Relaxed point defects in MgGa2SnN4 (I-42m)

Each is one defect in a periodic cell, named by the atoms that it adds and removes. Nearby atoms may have rearranged, and its site needn't be the most stable one. Unless it was free, the lattice is the bulk crystal's, which may come from another functional.

One Sn vacancy (Ga20Mg10N40Sn9, charge -4), relaxed in r2SCAN:
79
Lattice="-9.285 4.6425 0 -4.6425 -9.285 0 4.6425 0 9.3326" pbc="T T T"
Mg -9.281 -4.627 0
Sn -11.609 -2.324 0.001
Sn -2.327 -2.318 -0.001
Mg -9.291 -0.003 0.002
Mg 0.004 -0.002 0.037
Sn -6.951 2.321 0.022
N -3.461 -8.117 1.23
N -10.405 -5.787 1.222
N -5.8 -5.769 1.218
N -3.484 -3.498 1.244
N -10.447 -1.157 1.246
N -5.803 -1.171 1.235
N -1.167 -1.181 1.225
N -8.128 1.124 1.216
N -3.525 1.151 1.198
N -8.128 -3.474 1.258
Ga -6.96 -4.665 2.334
Ga -9.29 -2.324 2.346
Ga -4.639 -2.325 2.334
Ga -6.962 0.016 2.326
Ga -4.634 2.318 2.325
Ga -4.688 -7.037 2.37
Ga -11.663 -4.683 2.378
Ga -2.326 -4.647 2.351
Ga 0.043 -2.252 2.375
Ga -2.261 0.041 2.356
N -1.231 1.216 3.332
N -8.064 3.427 3.342
N -8.119 -5.813 3.449
N -3.482 -5.812 3.408
N -10.44 -3.474 3.419
N -5.808 -3.486 3.429
N -1.162 -3.483 3.401
N -8.117 -1.156 3.426
N -3.487 -1.167 3.399
N -5.804 1.165 3.438
Mg -2.404 -7.049 4.673
Sn -9.307 -4.655 4.672
Sn -4.64 -4.676 4.667
Sn -0.005 -4.617 4.664
Mg -6.964 -2.324 4.666
Mg -2.241 -2.24 4.656
Sn -4.615 0.009 4.66
Mg -2.239 2.23 4.669
Mg -7.038 2.405 4.663
N -5.817 -5.804 5.926
N -1.161 -5.807 5.885
N -8.128 -3.479 5.91
N -3.476 -3.482 5.875
N 1.169 -3.481 5.914
N -5.798 -1.166 5.897
N -3.487 1.162 5.933
N -5.803 3.477 5.938
N -3.422 -8.062 6.003
N -1.235 -1.223 5.99
Ga -0.04 -2.248 6.946
Ga -4.604 -7.027 6.968
Ga -0.022 -6.964 7.002
Ga -6.967 -4.656 7.001
Ga -2.319 -4.645 6.993
Ga -4.62 -2.326 6.984
Ga -6.961 0.009 6.98
Ga -2.259 -0.041 6.961
Ga 2.258 0.047 6.971
Ga -4.641 2.32 7.003
N -1.119 -8.119 8.135
N -3.486 -5.752 8.109
N -5.803 -3.478 8.078
N -1.148 -3.516 8.106
N -8.112 -1.151 8.077
N -3.529 -1.173 8.119
N 1.165 -1.176 8.1
N -5.805 1.147 8.092
N -1.182 1.169 8.101
N -3.488 3.486 8.108
Sn -2.332 -6.952 9.331
Mg 0.007 -4.649 9.328
Sn -2.32 -2.335 9.309
Mg -0.01 -0.006 9.295

One Sn vacancy (Ga20Mg10N40Sn9, charge -3, atomic moments summing to 0.7 μB), relaxed in r2SCAN:
79
Lattice="-9.285 4.6425 0 -4.6425 -9.285 0 4.6425 0 9.3326" pbc="T T T"
Mg -9.284 -4.629 0.004
Mg 0.001 -0.002 0.023
Sn -6.958 2.325 0.024
N -3.465 -8.115 1.221
N -10.419 -5.785 1.233
N -5.799 -5.776 1.223
N -3.485 -3.499 1.245
N -10.444 -1.159 1.242
N -5.803 -1.168 1.241
N -1.166 -1.18 1.221
N -8.131 1.13 1.223
N -3.514 1.156 1.214
N -8.127 -3.479 1.258
Ga -6.958 -4.662 2.337
Ga -2.323 -4.65 2.346
Ga -9.293 -2.328 2.346
Ga -4.636 -2.324 2.336
Ga -6.967 0.012 2.331
Ga -2.268 0.025 2.343
Ga -4.641 2.32 2.331
Ga -4.666 -7.018 2.353
Ga -11.663 -4.666 2.367
Ga 0.025 -2.27 2.359
N -1.21 1.209 3.319
N -8.09 3.438 3.335
N -8.11 -5.822 3.447
N -3.479 -5.812 3.41
N -10.445 -3.482 3.422
N -5.804 -3.485 3.428
N -1.163 -3.484 3.403
N -8.122 -1.161 3.427
N -3.484 -1.159 3.403
N -5.818 1.176 3.44
Mg -2.235 -2.237 4.648
Mg -2.411 -7.055 4.669
Sn -9.302 -4.661 4.67
Sn -4.631 -4.663 4.667
Sn -0.014 -4.631 4.664
Mg -6.964 -2.325 4.665
Sn -4.624 0.015 4.659
Mg -2.23 2.234 4.674
Mg -7.049 2.405 4.669
N -5.807 -5.798 5.923
N -1.176 -5.819 5.887
N -8.128 -3.482 5.907
N -3.461 -3.469 5.876
N 1.161 -3.487 5.911
N -5.796 -1.165 5.895
N -3.48 1.164 5.927
N -5.808 3.476 5.933
N -3.445 -8.074 6.016
N -1.216 -1.217 6.006
Ga -4.618 -7.006 6.985
Ga -0.021 -6.969 6.998
Ga -6.964 -4.652 6.998
Ga -2.32 -4.643 6.994
Ga -4.618 -2.321 6.982
Ga -0.018 -2.268 6.968
Ga -6.963 0.004 6.978
Ga -2.264 -0.019 6.977
Ga 2.263 0.028 6.982
Ga -4.641 2.32 7
N -1.135 -8.122 8.122
N -3.486 -5.757 8.108
N -5.796 -3.477 8.075
N -1.149 -3.509 8.102
N -8.117 -1.155 8.073
N -3.508 -1.166 8.108
N 1.165 -1.177 8.108
N -5.803 1.144 8.086
N -1.177 1.175 8.111
N -3.486 3.487 8.102
Sn -2.331 -6.953 9.331
Mg 0.008 -4.649 9.327
Sn -6.962 -2.322 9.325
Sn -2.319 -2.334 9.317
Sn 2.319 -2.329 9.331
Mg -4.644 -0.005 9.331
Mg -0.006 -0.004 9.31

One interstitial N atom (Ga20Mg10N41Sn10, charge +1, atomic moments summing to 1.4 μB), loosely relaxed in r2SCAN:
81
Lattice="-9.285 4.6425 0 -4.6425 -9.285 0 4.6425 0 9.3326" pbc="T T T"
Sn -2.357 -2.292 0
Mg -0.031 -0.008 0.011
N -10.048 -1.595 1.031
N -10.873 -0.603 1.081
N -10.432 -5.782 1.233
N -5.763 -5.815 1.229
N -8.024 -3.563 1.24
N -5.855 -1.095 1.238
N -1.188 -1.142 1.247
N -8.156 1.191 1.235
N -3.488 1.174 1.24
N -3.465 -8.116 1.251
N -3.616 -3.346 1.255
Ga -4.634 -6.947 2.331
Ga -6.896 -4.687 2.344
Ga -11.577 -4.645 2.33
Ga -0.016 -2.283 2.321
Ga -6.99 0.048 2.325
Ga -2.339 0.021 2.339
Ga -4.64 2.332 2.328
Ga -4.731 -2.218 2.358
Ga -2.57 -4.36 2.493
Ga -9.058 -2.513 2.459
N -8.111 -5.811 3.424
N -3.498 -5.758 3.439
N -10.417 -3.481 3.43
N -5.824 -3.458 3.449
N -1.19 -3.413 3.447
N -8.122 -1.143 3.436
N -3.507 -1.121 3.441
N -5.825 1.196 3.416
N -1.15 1.178 3.408
N -8.121 3.504 3.406
Mg -2.317 -6.944 4.646
Sn -9.276 -4.673 4.684
Sn -4.678 -4.618 4.708
Sn -0.034 -4.624 4.66
Mg -6.959 -2.298 4.706
Mg -2.34 -2.253 4.703
Sn -4.666 0.047 4.675
Sn 0.008 0.02 4.655
Mg -6.981 2.341 4.659
Mg -2.316 2.308 4.657
N -3.471 -8.101 5.892
N -5.813 -5.828 5.905
N -1.184 -5.792 5.895
N -8.132 -3.477 5.909
N -3.478 -3.461 5.91
N 1.14 -3.462 5.888
N -5.81 -1.133 5.922
N -1.155 -1.125 5.908
N -3.49 1.192 5.918
N -5.827 3.488 5.91
Ga -4.629 -6.961 6.998
Ga -0.043 -6.96 6.963
Ga -6.975 -4.68 6.961
Ga -2.323 -4.626 7
Ga -4.631 -2.293 6.981
Ga -0.008 -2.298 6.989
Ga -6.98 0.034 6.977
Ga -2.305 0.032 6.986
Ga 2.307 0.017 6.995
Ga -4.657 2.353 6.992
N -5.783 -3.525 8.022
N -8.155 -1.141 8.05
N -1.159 -8.119 8.087
N -3.475 -5.792 8.079
N -1.157 -3.466 8.078
N -3.465 -1.144 8.058
N 1.14 -1.131 8.078
N -5.838 1.206 8.061
N -1.16 1.184 8.089
N -3.497 3.506 8.095
Sn -7.079 -2.462 9.16
Mg -4.574 0.106 9.206
Sn -2.321 -6.955 9.329
Mg -4.617 -4.639 9.325
Mg -0.001 -4.616 9.331
Sn -2.317 -2.305 9.323
Mg -0.01 0.024 9.33
Sn -2.317 2.347 9.33

One interstitial N atom (Ga20Mg10N41Sn10, charge +3), loosely relaxed in r2SCAN:
81
Lattice="-9.285 4.6425 0 -4.6425 -9.285 0 4.6425 0 9.3326" pbc="T T T"
Mg -0.074 -0.036 0.011
N -10.818 -0.944 1.122
N -10.42 -5.777 1.25
N -5.786 -5.812 1.224
N -8.057 -3.532 1.234
N -3.587 -3.398 1.234
N -9.691 -1.113 1.208
N -5.845 -1.113 1.237
N -8.139 1.194 1.234
N -3.496 1.166 1.244
N -3.475 -8.115 1.26
N -1.202 -1.151 1.259
Ga -4.675 -6.949 2.333
Ga -11.572 -4.656 2.333
Ga -6.903 -4.706 2.348
Ga -0.016 -2.275 2.313
Ga -2.351 0.019 2.344
Ga -6.96 0.051 2.322
Ga -4.631 2.319 2.338
Ga -4.733 -2.23 2.361
Ga -2.639 -4.315 2.564
Ga -8.938 -2.606 2.594
N -8.118 -5.806 3.432
N -3.509 -5.766 3.422
N -10.404 -3.467 3.418
N -5.836 -3.464 3.441
N -1.194 -3.446 3.414
N -8.115 -1.137 3.448
N -3.51 -1.143 3.438
N -5.822 1.188 3.419
N -1.162 1.174 3.412
N -8.122 3.503 3.397
Mg -2.33 -6.95 4.642
Sn 0.009 0.021 4.648
Mg -6.987 2.335 4.649
Sn -9.288 -4.693 4.703
Sn -4.696 -4.624 4.715
Sn -0.042 -4.624 4.674
Mg -6.938 -2.305 4.741
Mg -2.34 -2.257 4.704
Sn -4.659 0.037 4.674
Mg -2.326 2.3 4.664
N -3.477 -8.102 5.89
N -5.821 -5.831 5.912
N -1.212 -5.784 5.884
N -8.142 -3.478 5.916
N -3.492 -3.465 5.904
N 1.134 -3.458 5.881
N -5.808 -1.128 5.931
N -1.151 -1.133 5.896
N -3.502 1.186 5.935
N -5.847 3.481 5.916
Ga -0.098 -6.964 6.927
Ga -4.628 -6.965 6.998
Ga -6.984 -4.695 6.954
Ga -2.344 -4.624 7.005
Ga -4.631 -2.291 6.972
Ga -0.012 -2.299 6.984
Ga -6.984 0.045 6.959
Ga -2.276 0.031 6.957
Ga 2.292 0.02 6.995
Ga -4.67 2.369 6.981
N 1.088 -5.755 8.018
N -3.455 -1.17 8.047
N -1.167 -8.116 8.088
N -3.491 -5.79 8.08
N -5.783 -3.499 8.055
N -1.165 -3.468 8.07
N 1.129 -1.132 8.075
N -5.866 1.2 8.073
N -1.167 1.178 8.088
N -3.504 3.508 8.104
Sn -7.247 -2.547 9.038
Mg -4.386 0.28 9.002
Sn -2.343 -6.957 9.327
Mg -4.622 -4.641 9.33
Mg -0.037 -4.621 9.318
Sn -2.304 -2.307 9.315
Sn 2.274 -2.276 9.329
Mg -0.011 0.025 9.329
Sn -2.281 2.379 9.33

One interstitial N atom (Ga20Mg10N41Sn10, charge -1), loosely relaxed in r2SCAN:
81
Lattice="-9.285 4.6425 0 -4.6425 -9.285 0 4.6425 0 9.3326" pbc="T T T"
Sn -7 -6.97 0.01
Mg -9.319 -4.646 0.02
Mg -4.663 -4.632 0.007
Sn -11.636 -2.328 0.002
Sn -6.993 -2.268 0.014
Sn -2.29 -2.328 0.012
Mg -4.694 0.005 0.008
Mg -0.023 -0.043 0.011
N -7.638 0.59 0.948
N -8.743 1.677 0.961
N -3.527 -8.131 1.24
N -5.83 -5.8 1.244
N -8.144 -3.478 1.241
N -3.445 -3.527 1.24
N -10.445 -1.171 1.225
N -10.513 -5.8 1.257
N -5.694 -1.276 1.271
N -1.316 -1.023 1.275
N -3.573 1.204 1.254
Ga -4.676 -6.967 2.331
Ga -2.3 -4.661 2.327
Ga -11.663 -4.64 2.339
Ga -6.988 -4.638 2.332
Ga -9.297 -2.319 2.325
Ga -4.715 2.338 2.349
Ga -4.582 -2.39 2.35
Ga -0.198 -2.159 2.436
Ga -6.833 -0.157 2.424
Ga -2.435 0.068 2.367
N -8.164 -5.791 3.425
N -3.486 -5.827 3.407
N -10.479 -3.474 3.408
N -5.807 -3.503 3.428
N -1.211 1.196 3.444
N -1.232 -3.479 3.481
N -8.143 -1.202 3.468
N -3.505 -1.164 3.473
N 1.107 -1.122 3.472
N -5.821 1.153 3.481
Mg -2.329 -6.962 4.661
Sn -4.641 -4.67 4.655
Sn -9.328 -4.629 4.667
Sn -0.027 -4.647 4.667
Mg -6.977 -2.358 4.674
Mg -2.357 -2.318 4.724
Sn -4.663 -0.01 4.723
Sn -0.043 0.047 4.706
Mg -7.014 2.323 4.674
Mg -2.364 2.346 4.681
N -3.477 -8.097 5.912
N -5.82 -5.796 5.896
N -1.191 -5.807 5.919
N -8.159 -3.469 5.903
N -3.508 -3.509 5.913
N 1.117 -3.481 5.904
N -5.85 -1.193 5.914
N -1.178 -1.159 5.924
N -3.495 1.17 5.921
N -5.848 3.488 5.899
Ga -0.035 -6.97 7.008
Ga -4.65 -6.944 6.989
Ga -6.991 -4.636 6.976
Ga -2.337 -4.639 7.021
Ga -4.676 -2.359 6.989
Ga -0.018 -2.319 7.02
Ga -7.017 -0.012 6.979
Ga -2.335 0.007 7.013
Ga 2.291 -0.001 7.013
Ga -4.674 2.332 6.992
N -3.518 -1.201 8.017
N -5.867 1.149 8.009
N -1.143 1.182 8.03
N -3.5 3.513 8.023
N -1.185 -8.132 8.104
N -3.508 -5.788 8.104
N 1.121 -5.807 8.094
N -5.836 -3.499 8.094
N -1.188 -3.473 8.105
N 1.144 -1.162 8.105
Mg -4.667 0.003 9.263
Sn -2.355 2.319 9.301

One interstitial N atom (Ga20Mg10N41Sn10, charge -3), relaxed in r2SCAN:
81
Lattice="-9.285 4.6425 0 -4.6425 -9.285 0 4.6425 0 9.3326" pbc="T T T"
Mg -9.282 -4.618 0.015
Mg -4.466 -4.644 0.001
N -2.343 -4.645 0.028
Sn -2.345 -2.47 0.01
Sn -6.956 -2.316 0.028
Mg -9.47 0.004 0
Mg -4.637 -0.034 0.006
N -10.439 -5.822 1.229
N -5.744 -5.823 1.216
N -12.744 -3.49 1.21
N -1.189 -1.164 1.231
N -8.179 1.173 1.232
N -3.484 1.151 1.222
N -8.033 -3.561 1.267
N -5.89 -1.064 1.274
N -3.708 -3.231 1.443
N -10.227 -1.391 1.418
Ga -2.314 -4.642 2.118
Ga -4.608 -6.996 2.295
Ga -6.871 -4.674 2.333
Ga -11.602 -4.644 2.304
Ga -0.035 -2.308 2.32
Ga -2.342 -0.019 2.324
Ga -4.64 2.296 2.313
Ga -9.15 -2.437 2.436
Ga -7.041 0.042 2.363
Ga -4.774 -2.168 2.465
N -8.077 -5.861 3.376
N -3.474 -5.802 3.351
N -10.424 -3.56 3.439
N -1.178 -3.486 3.388
N -1.146 1.15 3.391
N -5.827 1.198 3.439
N -8.124 3.472 3.418
N -5.871 -3.46 3.524
N -8.064 -1.168 3.523
N -3.525 -1.053 3.514
Mg -6.889 -6.951 4.632
Mg -2.341 -6.996 4.575
Sn -9.253 -4.72 4.614
Sn -4.586 -4.629 4.626
Mg -2.341 -2.314 4.619
Sn -0.038 -4.654 4.672
Sn -0.017 -0.019 4.653
Mg -6.997 2.307 4.702
Mg -6.962 -2.293 4.804
Sn -4.674 0.092 4.762
N -1.26 -5.842 5.839
N -3.493 -8.138 5.885
N -5.753 -5.786 5.892
N -8.138 -3.569 5.861
N -3.452 -3.468 5.905
N 1.131 -3.503 5.939
N -1.186 -1.172 5.899
N -3.386 1.232 5.886
N -5.81 3.499 5.855
N -5.787 -1.118 5.994
Ga -9.406 -2.462 6.889
Ga -4.531 2.463 6.936
Ga -4.629 -6.965 6.991
Ga -2.31 -4.655 7.002
Ga -6.893 -4.584 6.998
Ga -4.606 -2.297 7.016
Ga -0.025 -2.345 7.005
Ga 2.271 -0.077 6.99
Ga -2.324 0.011 7.007
Ga -6.982 0.01 7.208
N -8.316 -1.395 7.889
N -5.626 1.393 7.918
N -1.24 -8.214 8.065
N -3.484 -5.804 8.097
N -1.16 -3.506 8.111
N -5.76 -3.436 8.094
N 1.124 -1.208 8.091
N -3.473 -1.13 8.115
N -1.144 1.16 8.094
N -3.395 3.569 8.082
Sn -2.294 -6.97 9.319
Sn -6.952 -2.173 9.325
Sn -2.345 2.31 9.323
Mg -4.645 4.637 9.315

One interstitial N atom (Ga20Mg10N41Sn10, charge +2, atomic moments summing to 0.7 μB), loosely relaxed in r2SCAN:
81
Lattice="-9.285 4.6425 0 -4.6425 -9.285 0 4.6425 0 9.3326" pbc="T T T"
Mg -0.06 -0.035 0.005
N -10.312 -1.626 1.135
N -10.418 -5.77 1.244
N -5.776 -5.816 1.227
N -8.039 -3.548 1.226
N -3.603 -3.372 1.242
N -5.848 -1.103 1.234
N -10.509 -0.438 1.215
N -8.121 1.217 1.233
N -3.492 1.168 1.243
N -3.503 -8.153 1.258
N -1.198 -1.156 1.255
Ga -4.656 -6.954 2.328
Ga -11.586 -4.659 2.335
Ga -6.906 -4.693 2.339
Ga -0.006 -2.275 2.32
Ga -2.347 0.016 2.343
Ga -6.977 0.053 2.32
Ga -4.636 2.326 2.335
Ga -4.736 -2.222 2.357
Ga -2.602 -4.293 2.54
Ga -9.03 -2.541 2.481
N -8.113 -5.808 3.426
N -3.482 -5.749 3.406
N -10.424 -3.476 3.418
N -5.827 -3.464 3.437
N -8.129 -1.142 3.415
N -3.513 -1.134 3.442
N -5.823 1.192 3.42
N -1.158 1.173 3.41
N -8.122 3.499 3.414
N -1.19 -3.405 3.458
Mg -2.322 -6.942 4.641
Sn -9.281 -4.675 4.681
Sn -4.68 -4.622 4.7
Sn -0.026 -4.626 4.663
Mg -6.957 -2.298 4.698
Mg -2.349 -2.244 4.722
Sn -4.668 0.039 4.677
Sn 0.005 0.02 4.657
Mg -6.982 2.334 4.66
Mg -2.323 2.301 4.657
N -3.47 -8.1 5.886
N -5.811 -5.833 5.895
N -1.186 -5.792 5.889
N -8.133 -3.475 5.904
N -3.486 -3.467 5.909
N 1.143 -3.47 5.894
N -5.814 -1.142 5.924
N -1.154 -1.127 5.913
N -3.495 1.182 5.927
N -5.833 3.49 5.908
Ga -6.974 -4.688 6.941
Ga -4.626 -6.966 6.991
Ga -0.056 -6.961 6.953
Ga -2.328 -4.631 6.995
Ga -4.64 -2.301 6.978
Ga -0.006 -2.301 6.988
Ga -6.98 0.021 6.976
Ga -2.294 0.028 6.981
Ga 2.302 0.022 6.993
Ga -4.655 2.367 6.976
N -5.78 -3.536 8.03
N -1.159 -8.12 8.084
N -3.476 -5.799 8.073
N -1.156 -3.473 8.07
N -3.476 -1.162 8.072
N -8.154 -1.138 8.068
N 1.136 -1.129 8.075
N -5.851 1.207 8.063
N -1.161 1.182 8.086
N -3.495 3.509 8.087
Sn -7.159 -2.551 9.116
Mg -4.45 0.233 9.101
Sn -2.33 -6.963 9.328
Mg -4.608 -4.65 9.319
Mg -0.019 -4.625 9.328
Sn -2.3 -2.311 9.315
Sn 2.278 -2.282 9.326
Mg -0.01 0.026 9.329
Sn -2.284 2.38 9.324

One interstitial N atom (Ga20Mg10N41Sn10, charge -2, atomic moments summing to 0.8 μB), relaxed in r2SCAN:
81
Lattice="-9.285 4.6425 0 -4.6425 -9.285 0 4.6425 0 9.3326" pbc="T T T"
Mg -9.254 -4.617 0.001
Sn -2.421 -2.438 0.003
Sn -6.78 -2.336 0.03
Sn -11.591 -2.192 0.024
Mg -4.62 -0.119 0.021
Mg -9.333 -0.014 0.02
Sn -6.955 2.286 0.003
Mg -9.288 4.609 0.003
N -2.708 -4.365 0.742
N -4.367 -2.723 0.747
N -10.421 -5.817 1.225
N -5.737 -5.839 1.202
N -7.976 -3.56 1.222
N -12.733 -3.485 1.213
N -1.237 -1.189 1.224
N -3.486 1.14 1.215
N -10.186 -1.385 1.311
N -6.013 -0.91 1.323
N -8.215 1.229 1.251
Ga -4.603 -6.988 2.304
Ga -6.866 -4.693 2.311
Ga -11.58 -4.65 2.305
Ga -0.068 -2.291 2.332
Ga -2.345 -0.011 2.314
Ga -4.629 2.298 2.312
Ga -2.098 -4.851 2.396
Ga -9.1 -2.46 2.372
Ga -4.84 -2.115 2.409
Ga -7.106 0.121 2.411
N -8.064 -5.855 3.386
N -3.447 -5.862 3.44
N -10.383 -3.55 3.421
N -1.153 1.152 3.389
N -8.132 3.491 3.404
N -5.817 -3.486 3.462
N -1.153 -3.506 3.465
N -8.101 -1.175 3.512
N -3.506 -1.129 3.453
N -5.812 1.221 3.457
Mg -2.286 -7.037 4.64
Sn -9.219 -4.709 4.644
Sn -4.617 -4.662 4.644
Mg -6.917 -6.979 4.655
Sn 0.001 -4.669 4.728
Mg -6.936 -2.331 4.733
Mg -2.345 -2.332 4.658
Sn -4.647 0.05 4.7
Sn -0.008 0.001 4.656
Mg -6.972 2.356 4.681
N -3.475 -8.126 5.885
N -1.19 -5.871 5.887
N -5.783 -5.815 5.909
N -8.099 -3.536 5.896
N -3.489 -3.498 5.888
N 1.187 -3.484 5.892
N -5.755 -1.17 5.921
N -1.173 -1.169 5.876
N -3.424 1.177 5.903
N -5.766 3.478 5.885
Ga -4.635 -6.992 7.001
Ga -2.344 -4.681 6.958
Ga -6.921 -4.634 7.028
Ga -9.283 -2.385 6.961
Ga -4.596 -2.325 7.033
Ga 0.01 -2.328 6.974
Ga -6.931 0.002 6.998
Ga -2.313 -0.025 7.013
Ga 2.338 -0.02 6.966
Ga -4.607 2.33 6.99
N -1.191 -3.534 7.945
N -8.137 -1.225 7.951
N 1.2 -1.153 7.984
N -5.745 1.188 8.003
N -1.153 -8.159 8.073
N -3.489 -5.823 8.083
N -5.792 -3.454 8.11
N -3.429 -1.184 8.121
N -1.134 1.125 8.099
N -3.448 3.483 8.094
Sn -2.304 -6.982 9.313
Mg 0.061 -4.615 9.277

One interstitial Ga atom (Ga21Mg10N40Sn10, charge +3), loosely relaxed in r2SCAN:
81
Lattice="-9.285 4.6425 0 -4.6425 -9.285 0 4.6425 0 9.3326" pbc="T T T"
N -3.473 -8.096 1.234
N -10.48 -5.803 1.24
N -5.803 -5.799 1.223
N -8.112 -3.519 1.211
N -3.536 -3.456 1.206
N -5.786 -1.165 1.207
N -10.439 -1.138 1.241
N -1.206 -1.096 1.213
N -8.151 1.162 1.236
N -3.516 1.186 1.235
Ga -9.298 0.017 2.201
Ga -4.69 -6.979 2.314
Ga -6.944 -4.662 2.326
Ga -2.594 -4.663 2.317
Ga -11.618 -4.627 2.317
Ga -9.298 -2.56 2.325
Ga -4.661 -2.312 2.338
Ga -0.014 -2.05 2.323
Ga -6.721 0.041 2.324
Ga -2.373 0.046 2.33
Ga -4.625 2.365 2.325
N -8.125 -5.778 3.417
N -3.55 -5.832 3.444
N -10.479 -3.501 3.447
N -5.833 -3.457 3.408
N -1.111 -3.542 3.359
N -3.488 -1.162 3.407
N -8.207 -1.071 3.369
N -1.19 1.168 3.411
N -8.116 3.535 3.442
N -5.765 1.209 3.451
Mg -6.983 -2.297 4.644
Mg -2.329 -2.322 4.636
Mg -6.979 -6.952 4.66
Mg -2.35 -6.963 4.672
Sn -9.282 -4.65 4.687
Sn -4.704 -4.636 4.677
Sn -4.615 0.006 4.687
Sn -0.021 0.05 4.681
Mg -6.964 2.351 4.666
Sn -0.027 -4.63 4.898
N -3.498 -8.101 5.918
N -5.84 -5.801 5.918
N -3.481 -3.489 5.864
N -8.133 -3.443 5.897
N 1.177 -3.421 5.941
N -1.166 -1.172 5.87
N -5.825 -1.148 5.891
N -3.483 1.181 5.922
N -5.825 3.505 5.905
N -1.22 -5.835 5.96
Ga -4.647 -2.34 6.944
Ga -0.015 -6.982 7.022
Ga -4.658 -6.95 6.992
Ga -6.979 -4.622 6.982
Ga -2.38 -4.631 7.021
Ga -0.022 -2.269 7.019
Ga -6.963 0.016 6.989
Ga -2.303 -0.001 6.957
Ga 2.306 0.022 6.994
Ga -4.654 2.369 6.966
N -3.454 -1.199 8.01
N -5.845 1.225 8.038
N -1.179 -8.114 8.088
N -3.517 -5.797 8.086
N -5.796 -3.471 8.073
N -1.176 -3.474 8.063
N -8.13 -1.132 8.073
N 1.145 -1.128 8.083
N -1.179 1.154 8.077
N -3.511 3.513 8.084
Mg -4.628 0.024 8.994
Mg -0.016 -9.244 9.312
Sn -2.343 -6.951 9.321
Mg -4.662 -4.655 9.309
Mg -0.038 -4.638 9.292
Sn -6.991 -2.331 9.275
Sn -2.329 -2.323 9.306
Sn 2.295 -2.292 9.312
Mg 0.007 0.027 9.308
Sn -2.309 2.362 9.27

One interstitial Ga atom (Ga21Mg10N40Sn10, charge +1), loosely relaxed in r2SCAN:
81
Lattice="-9.285 4.6425 0 -4.6425 -9.285 0 4.6425 0 9.3326" pbc="T T T"
Mg -9.281 -4.633 0.004
Mg -4.617 -0.036 0.01
Sn -2.205 -2.445 0.095
N -3.468 -8.095 1.231
N -10.462 -5.781 1.244
N -5.814 -5.824 1.238
N -8.105 -3.499 1.238
N -3.68 -3.469 1.24
N -5.827 -1.14 1.247
N -1.195 -0.963 1.247
N -10.415 -1.216 1.265
N -8.077 1.177 1.293
N -3.539 1.19 1.25
Ga -9.919 0.634 1.572
Ga -4.709 -7.018 2.318
Ga -6.96 -4.663 2.333
Ga -11.556 -4.563 2.319
Ga -4.665 2.345 2.345
Ga -2.729 -4.684 2.364
Ga -9.231 -2.369 2.354
Ga -4.719 -2.292 2.366
Ga 0.033 -1.906 2.365
Ga -6.906 0.009 2.374
Ga -2.396 0.063 2.358
N -8.133 -5.797 3.429
N -5.847 -3.49 3.447
N -1.149 -3.492 3.402
N -10.428 -3.441 3.437
N -3.501 -1.163 3.43
N -8.136 -1.128 3.411
N -3.591 -5.891 3.492
N -5.795 1.184 3.458
N -1.192 1.165 3.455
N -8.048 3.612 3.483
Mg -2.324 -6.977 4.697
Sn -4.725 -4.658 4.708
Sn -0.016 -4.651 4.698
Sn -9.279 -4.619 4.668
Mg -6.986 -2.316 4.669
Mg -2.317 -2.317 4.655
Sn -4.637 0.005 4.692
Sn 0.004 0.071 4.723
Mg -6.956 2.344 4.682
Mg -2.339 2.332 4.677
N -1.175 -5.819 5.914
N -8.125 -3.467 5.925
N -3.469 -3.52 5.856
N 1.147 -3.468 5.871
N -5.798 -1.194 5.898
N -1.11 -1.19 5.89
N -3.448 1.151 5.92
N -5.807 3.525 5.891
N -3.466 -8.109 5.971
N -5.842 -5.825 5.956
Ga -4.628 -2.386 6.935
Ga -7.001 -0.006 6.914
Ga -4.635 2.37 6.926
Ga -4.641 -6.957 7.03
Ga -0.018 -6.964 6.999
Ga -2.329 -4.651 6.989
Ga -6.983 -4.637 7.011
Ga 0.043 -2.33 7.028
Ga -2.249 -0.019 6.952
Ga 2.321 -0.031 7.047
N -5.842 1.2 7.859
N -3.378 -1.271 7.964
N -1.172 -8.105 8.084
N -3.494 -5.783 8.096
N -5.79 -3.485 8.08
N -1.16 -3.499 8.056
N -8.126 -1.141 8.068
N -1.148 1.134 8.104
N -3.503 3.486 8.097
N 1.222 -1.229 8.164
Mg -4.6 -0.027 8.768
Mg -0.001 -9.228 9.297
Sn -2.351 -6.972 9.331
Mg -0.055 -4.668 9.287
Sn -6.966 -2.313 9.289
Sn -2.287 -2.349 9.33
Sn -2.303 2.336 9.311
